Relaxed structures from a DFT study of the aqueous cleavage of the Si-C bond of SiF3-CH3 (a cluster model of a low-k organosilicate) by HF2⁻; 4 further explicit waters

They can include metastable forms and fragments. Learned potentials proposed many of the starting structures.

The reactants' complex (1 C, 5 F, 12 H, 4 O and 1 Si atoms, charge -1, singlet), relaxed in B3LYP-D4 in a continuum of water:
23
pbc="F F F"
F -0.433 -3.691 2.547
Si -0.291 -2.564 1.418
F 0.919 -3.058 0.497
F -1.605 -2.713 0.521
C -0.054 -0.903 2.108
F 1.459 2.374 0.392
F -0.513 2.924 -0.645
O -0.189 -0.705 -1.814
O 2.22 -0.035 -0.578
O -2.086 0.769 -0.374
O -0.094 1.835 -3.144
H 0.038 -0.166 1.297
H 0.862 -0.879 2.719
H -0.913 -0.633 2.741
H -0.247 2.327 -2.31
H 0.659 -0.528 -1.347
H 0.526 2.645 -0.091
H 1.986 0.833 -0.176
H -0.875 -0.285 -1.248
H -2.158 0.551 0.567
H 2.449 -0.604 0.171
H -1.558 1.602 -0.405
H -0.103 0.901 -2.847

The products' complex (1 C, 5 F, 12 H, 4 O and 1 Si atoms, charge -1, singlet), relaxed in B3LYP-D4 in a continuum of water:
23
pbc="F F F"
F -1.865 0.814 1.932
Si -1.253 1.818 0.72
F -2.825 2.267 0.281
F -1.106 3.136 1.759
C 1.569 -2.157 0.488
F -0.624 2.671 -0.595
F 0.339 1.298 1.122
O 0.472 0.043 -2.278
O -1.397 0.353 -0.442
O 2.384 1.084 -0.629
O -1.855 -2.108 0.476
H 1.14 -1.229 0.89
H 1.278 -2.263 -0.567
H 2.665 -2.117 0.564
H 1.192 -3.017 1.06
H 0.315 0.629 -3.034
H -2.667 -2.156 1.004
H 1.25 0.432 -1.804
H -1.556 -0.547 -0.038
H 1.695 1.243 0.054
H -0.694 0.252 -1.157
H 2.697 1.965 -0.882
H -1.154 -2.41 1.075

An intermediate (1 C, 5 F, 12 H, 4 O and 1 Si atoms, charge -1, singlet), relaxed in B3LYP-D4 in a continuum of water:
23
pbc="F F F"
F -0.501 0.493 1.289
Si -0.054 -1.088 1.217
F 0.421 -1.69 -0.25
F -1.689 -1.454 0.752
C -0.128 -2.19 2.709
F 1.577 -0.574 1.466
F 0.298 3.215 -0.521
O -0.662 1.687 -2.091
O 2.5 1.519 -0.11
O 1.494 0.039 -2.248
O -2.749 0.296 -1.06
H 0.818 -2.228 3.266
H -0.402 -3.213 2.403
H -0.923 -1.837 3.386
H -0.159 2.557 -1.194
H -1.422 1.17 -1.712
H 0.073 1.032 -2.235
H 1.775 2.176 -0.129
H 2.21 0.844 0.536
H 1.179 -0.734 -1.746
H 1.979 0.566 -1.567
H -3.215 -0.213 -1.741
H -2.42 -0.374 -0.421

An intermediate (1 C, 5 F, 12 H, 4 O and 1 Si atoms, charge -1, singlet), relaxed in B3LYP-D4 in a continuum of water:
23
pbc="F F F"
F 0.804 0.602 1.083
Si -0.834 0.144 1.573
F -0.724 -1.217 0.446
F -2.491 -0.233 1.853
C -0.225 -0.9 3.054
F -1.375 1.084 0.18
F -0.953 1.599 2.487
O 1.158 -2.025 -1.186
O 0.901 0.043 -2.671
O -1.613 0.336 -2.322
O 1.768 1.803 -1.031
H 0.857 -0.786 3.234
H -0.419 -1.976 2.905
H -0.741 -0.606 3.983
H 1.359 2.674 -1.154
H 2.017 -2.064 -0.738
H 0.505 -1.751 -0.491
H -0.121 0.172 -2.626
H 1.283 0.799 -2.082
H -2.008 1.083 -2.797
H 1.076 -0.818 -2.132
H -1.591 0.606 -1.366
H 1.367 1.431 -0.202
